Relaxed structures: Pca21 PtGeSe(010) on Pm-3m BaSnO3(110)

2 cells of PtGeSe(010) on 3 of BaSnO3(110), with [100] along [1-10]; the film is strained by +2.9% and −3.4% in the plane and +0.4% along its normal. The learned potential PET-MAD placed the film on the substrate, for up to three pairs of terminations. DFT then relaxed up to 6 Å on each side of the interface, with the rest of the substrate held and the rest of the film rigid, and the same atoms of each slab alone.

The interface (21 Ba, 32 Ge, 63 O, 32 Pt, 32 Se and 21 Sn atoms), relaxed in r2SCAN+rVV10:
201
Lattice="0 5.8312 0 -12.3698 0 0 0 0 57.6" pbc="T T F"
O -10.307 4.471 6.714
O -6.184 4.471 6.714
O -2.061 4.471 6.714
Ba -8.245 5.684 7.722
Ba -4.122 5.684 7.722
Ba 0.001 5.684 7.722
O -8.245 2.621 7.866
O -4.122 2.621 7.866
O 0.001 2.621 7.866
Sn -10.307 2.974 7.963
Sn -6.183 2.974 7.963
Sn -2.06 2.974 7.963
O -10.308 1.304 9.161
O -6.185 1.304 9.161
O -2.061 1.304 9.161
O -10.312 4.23 9.534
O -6.188 4.23 9.534
O -2.065 4.23 9.534
O -8.247 0.017 10.793
O -4.124 0.017 10.793
O -0.001 0.017 10.793
Ba -8.249 2.889 10.844
Ba -4.126 2.889 10.844
Ba -0.003 2.889 10.844
Sn -10.309 5.826 10.797
Sn -6.185 5.826 10.797
Sn -2.062 5.826 10.797
O -10.308 1.458 12.266
O -6.185 1.458 12.266
O -2.062 1.458 12.266
O -10.308 4.373 12.266
O -6.185 4.373 12.266
O -2.062 4.373 12.266
Ba -8.246 0 13.724
Ba -4.123 0 13.724
Ba 0 0 13.724
Sn -10.308 2.916 13.724
O -8.246 2.916 13.724
Sn -6.185 2.916 13.724
O -4.123 2.916 13.724
Sn -2.062 2.916 13.724
O 0 2.916 13.724
O -10.308 1.458 15.182
O -6.185 1.458 15.182
O -2.062 1.458 15.182
O -10.308 4.373 15.182
O -6.185 4.373 15.182
O -2.062 4.373 15.182
Sn -10.308 0 16.639
O -8.246 0 16.639
Sn -6.185 0 16.639
O -4.123 0 16.639
Sn -2.062 0 16.639
O 0 0 16.639
Ba -8.246 2.916 16.639
Ba -4.123 2.916 16.639
Ba 0 2.916 16.639
O -10.308 1.458 18.097
O -6.185 1.458 18.097
O -2.062 1.458 18.097
O -10.308 4.373 18.097
O -6.185 4.373 18.097
O -2.062 4.373 18.097
Ba -8.246 0 19.555
Ba -4.123 0 19.555
Ba 0 0 19.555
Sn -10.308 2.916 19.555
O -8.246 2.916 19.555
Sn -6.185 2.916 19.555
O -4.123 2.916 19.555
Sn -2.062 2.916 19.555
O 0 2.916 19.555
O -10.308 1.458 21.013
O -6.185 1.458 21.013
O -2.062 1.458 21.013
O -10.308 4.373 21.013
O -6.185 4.373 21.013
O -2.062 4.373 21.013
O -4.126 0.032 22.42
Ba -0.035 2.902 22.439
Sn -2.07 0.003 22.466
O -0.009 0.008 22.47
Ba -8.206 2.898 22.45
Ba -4.133 2.893 22.485
Sn -10.308 5.82 22.451
O -8.243 5.819 22.485
Sn -6.185 5.829 22.485
O -6.122 4.288 23.839
O -2.112 4.297 23.812
O -10.336 4.394 23.925
O -10.301 1.357 23.972
O -6.162 1.374 24.076
O -2.097 1.384 24.067
O -12.365 2.781 25.15
O -8.257 2.836 25.133
Sn -10.315 2.88 25.266
Ba -4.116 5.73 25.268
Ba -0.031 5.752 25.344
Sn -2.033 3.005 25.425
Ba -8.262 5.731 25.41
O -4.124 2.783 25.492
Sn -6.218 2.993 25.46
O -1.927 4.601 26.614
O -6.303 4.652 26.607
O -10.282 3.78 26.976
Se -10.466 0.503 28.006
Se -7.242 1.935 27.978
Se -1.259 1.92 28.072
Se -4.229 0.415 28.259
Pt -9.683 2.762 28.798
Pt -6.528 5.465 28.827
Pt -0.445 5.503 28.869
Pt -3.495 2.645 28.992
Ge -8.883 4.951 29.425
Ge -12.004 3.298 29.461
Ge -5.818 3.259 29.526
Ge -2.721 4.864 29.545
Ge -11.955 0.38 31.045
Ge -5.831 0.36 31.048
Ge -8.914 1.97 30.961
Ge -2.693 1.935 31.166
Pt -6.62 2.564 31.739
Pt -0.381 2.579 31.724
Pt -9.667 5.59 31.7
Pt -3.5 5.571 31.782
Se -10.389 3.272 32.474
Se -4.239 3.285 32.517
Se -7.336 4.872 32.487
Se -1.109 4.879 32.489
Se -10.408 0.358 34.173
Se -4.223 0.358 34.173
Se -7.317 1.968 34.175
Se -1.132 1.968 34.175
Pt -9.712 2.665 34.931
Pt -3.527 2.665 34.931
Pt -6.617 5.493 34.931
Pt -0.432 5.493 34.931
Ge -12.026 3.29 35.64
Ge -5.841 3.29 35.64
Ge -8.934 4.868 35.639
Ge -2.749 4.868 35.639
Ge -12.024 0.373 37.16
Ge -5.839 0.373 37.16
Ge -8.93 1.953 37.159
Ge -2.745 1.953 37.159
Pt -6.615 2.577 37.868
Pt -0.431 2.577 37.868
Pt -9.709 5.582 37.868
Pt -3.524 5.582 37.868
Se -10.412 3.273 38.625
Se -4.227 3.273 38.625
Se -7.319 4.883 38.625
Se -1.134 4.883 38.625
Se -10.408 0.358 40.293
Se -4.223 0.358 40.293
Se -7.317 1.968 40.295
Se -1.132 1.968 40.295
Pt -9.712 2.665 41.051
Pt -3.527 2.665 41.051
Pt -6.617 5.493 41.051
Pt -0.432 5.493 41.051
Ge -12.026 3.29 41.76
Ge -5.841 3.29 41.76
Ge -8.934 4.868 41.76
Ge -2.749 4.868 41.76
Ge -12.024 0.373 43.28
Ge -5.839 0.373 43.28
Ge -8.93 1.953 43.28
Ge -2.745 1.953 43.28
Pt -6.615 2.577 43.989
Pt -0.431 2.577 43.989
Pt -9.709 5.582 43.988
Pt -3.524 5.582 43.988
Se -10.412 3.273 44.745
Se -4.227 3.273 44.745
Se -7.319 4.883 44.746
Se -1.134 4.883 44.746
Se -10.402 0.365 46.425
Se -4.217 0.365 46.425
Se -7.308 1.961 46.425
Se -1.123 1.961 46.425
Pt -9.669 2.656 47.174
Pt -3.484 2.656 47.174
Pt -6.576 5.503 47.176
Pt -0.391 5.503 47.176
Ge -11.959 3.293 47.832
Ge -5.774 3.293 47.832
Ge -8.868 4.865 47.832
Ge -2.683 4.865 47.832
Ge -12.013 0.348 49.48
Ge -5.828 0.348 49.48
Ge -8.918 1.975 49.476
Ge -2.733 1.975 49.476
Pt -6.571 2.635 50.01
Pt -0.386 2.635 50.01
Pt -9.663 5.52 50.01
Pt -3.478 5.52 50.01
Se -10.453 3.263 50.91
Se -4.269 3.263 50.91
Se -7.361 4.891 50.913
Se -1.176 4.891 50.913

The strained slab of Pca21 PtGeSe(010) alone (32 Ge, 32 Pt and 32 Se atoms), relaxed in r2SCAN+rVV10:
96
Lattice="0 5.8312 0 -12.3698 0 0 0 0 36" pbc="T T F"
Se -10.542 0.252 6.524
Se -4.357 0.252 6.524
Se -7.449 1.888 6.524
Se -1.264 1.888 6.524
Pt -9.735 2.507 7.438
Pt -3.55 2.507 7.438
Pt -6.642 5.464 7.438
Pt -0.457 5.464 7.438
Ge -12.082 3.177 7.982
Ge -5.897 3.177 7.981
Ge -8.99 4.794 7.981
Ge -2.805 4.794 7.981
Ge -11.997 0.291 9.615
Ge -5.812 0.291 9.615
Ge -8.905 1.848 9.615
Ge -2.72 1.848 9.615
Pt -6.622 2.496 10.263
Pt -0.437 2.496 10.263
Pt -9.714 5.474 10.263
Pt -3.53 5.474 10.263
Se -10.441 3.186 11.022
Se -4.256 3.186 11.022
Se -7.348 4.785 11.022
Se -1.163 4.785 11.022
Se -10.451 0.266 12.713
Se -4.266 0.266 12.713
Se -7.36 1.875 12.716
Se -1.175 1.875 12.716
Pt -9.754 2.572 13.472
Pt -3.569 2.572 13.472
Pt -6.66 5.4 13.472
Pt -0.475 5.4 13.472
Ge -12.068 3.197 14.181
Ge -5.883 3.197 14.181
Ge -8.976 4.775 14.18
Ge -2.791 4.775 14.18
Ge -12.067 0.28 15.701
Ge -5.882 0.28 15.701
Ge -8.972 1.86 15.7
Ge -2.787 1.86 15.7
Pt -6.658 2.485 16.409
Pt -0.473 2.485 16.409
Pt -9.752 5.489 16.409
Pt -3.567 5.489 16.409
Se -10.454 3.18 17.166
Se -4.269 3.18 17.166
Se -7.361 4.79 17.166
Se -1.176 4.79 17.166
Se -10.451 0.266 18.834
Se -4.266 0.266 18.834
Se -7.36 1.875 18.836
Se -1.175 1.875 18.836
Pt -9.754 2.572 19.592
Pt -3.569 2.572 19.592
Pt -6.66 5.4 19.592
Pt -0.475 5.4 19.592
Ge -12.068 3.197 20.301
Ge -5.883 3.197 20.301
Ge -8.976 4.775 20.3
Ge -2.791 4.775 20.3
Ge -12.067 0.28 21.821
Ge -5.882 0.28 21.821
Ge -8.972 1.86 21.82
Ge -2.787 1.86 21.82
Pt -6.658 2.485 22.53
Pt -0.473 2.485 22.53
Pt -9.752 5.489 22.529
Pt -3.567 5.489 22.529
Se -10.454 3.18 23.286
Se -4.269 3.18 23.286
Se -7.361 4.79 23.287
Se -1.176 4.79 23.287
Se -10.444 0.273 24.966
Se -4.26 0.273 24.966
Se -7.35 1.868 24.966
Se -1.165 1.868 24.966
Pt -9.711 2.563 25.715
Pt -3.527 2.563 25.715
Pt -6.619 5.411 25.716
Pt -0.434 5.411 25.716
Ge -12.002 3.2 26.373
Ge -5.817 3.2 26.373
Ge -8.91 4.772 26.373
Ge -2.725 4.772 26.373
Ge -12.055 0.255 28.021
Ge -5.87 0.255 28.021
Ge -8.961 1.882 28.017
Ge -2.776 1.882 28.017
Pt -6.614 2.542 28.551
Pt -0.429 2.542 28.551
Pt -9.706 5.427 28.55
Pt -3.521 5.427 28.55
Se -10.496 3.17 29.451
Se -4.311 3.17 29.451
Se -7.404 4.798 29.453
Se -1.219 4.798 29.453
